Relaxed crystal structures

K2CaSiO4 (I-4), relaxed in LDA:
{"group": "I-4", "cell": {"a": 5.715, "c": 7.622}, "sites": [["K", "2b", 0, 0, 0.5], ["K", "2d", 0, 0.5, 0.75], ["Ca", "2c", 0, 0.5, 0.25], ["Si", "2a", 0, 0, 0], ["O", "8g", 0.1404, 0.1954, 0.1173]]}

Rb2CaSiO4 (I-4), relaxed in LDA:
{"group": "I-4", "cell": {"a": 5.867, "c": 7.769}, "sites": [["Rb", "2b", 0, 0, 0.5], ["Rb", "2d", 0, 0.5, 0.75], ["Ca", "2c", 0, 0.5, 0.25], ["Si", "2a", 0, 0, 0], ["O", "8g", 0.1203, 0.1992, 0.1168]]}

Rb2MgSiO4 (I-4), relaxed in LDA:
{"group": "I-4", "cell": {"a": 5.591, "c": 7.66}, "sites": [["Rb", "2b", 0, 0, 0.5], ["Rb", "2d", 0, 0.5, 0.75], ["Mg", "2c", 0, 0.5, 0.25], ["Si", "2a", 0, 0, 0], ["O", "8g", 0.0925, 0.2236, 0.1191]]}

Rb2CaSiO4 (I-4), relaxed in r2SCAN:
{"group": "I-4", "cell": {"a": 5.967, "c": 7.997}, "sites": [["Rb", "2b", 0, 0, 0.5], ["Rb", "2d", 0, 0.5, 0.75], ["Ca", "2c", 0, 0.5, 0.25], ["Si", "2a", 0, 0, 0], ["O", "8g", 0.1124, 0.1991, 0.1149]]}

K2ZnSiO4 (I-4), relaxed in LDA:
{"group": "I-4", "cell": {"a": 5.484, "c": 7.245}, "sites": [["K", "2b", 0, 0, 0.5], ["K", "2d", 0, 0.5, 0.75], ["Zn", "2c", 0, 0.5, 0.25], ["Si", "2a", 0, 0, 0], ["O", "8g", 0.1222, 0.2189, 0.1218]]}

Cs2ZnSiO4 (I-4), relaxed in LDA:
{"group": "I-4", "cell": {"a": 5.722, "c": 7.84}, "sites": [["Cs", "2b", 0, 0, 0.5], ["Cs", "2d", 0, 0.5, 0.75], ["Zn", "2c", 0, 0.5, 0.25], ["Si", "2a", 0, 0, 0], ["O", "8g", 0.0665, 0.2258, 0.1175]]}

Cs2ZnSiO4 (I-4), relaxed in r2SCAN:
{"group": "I-4", "cell": {"a": 5.808, "c": 8.097}, "sites": [["Cs", "2b", 0, 0, 0.5], ["Cs", "2d", 0, 0.5, 0.75], ["Zn", "2c", 0, 0.5, 0.25], ["Si", "2a", 0, 0, 0], ["O", "8g", 0.0494, 0.226, 0.1155]]}
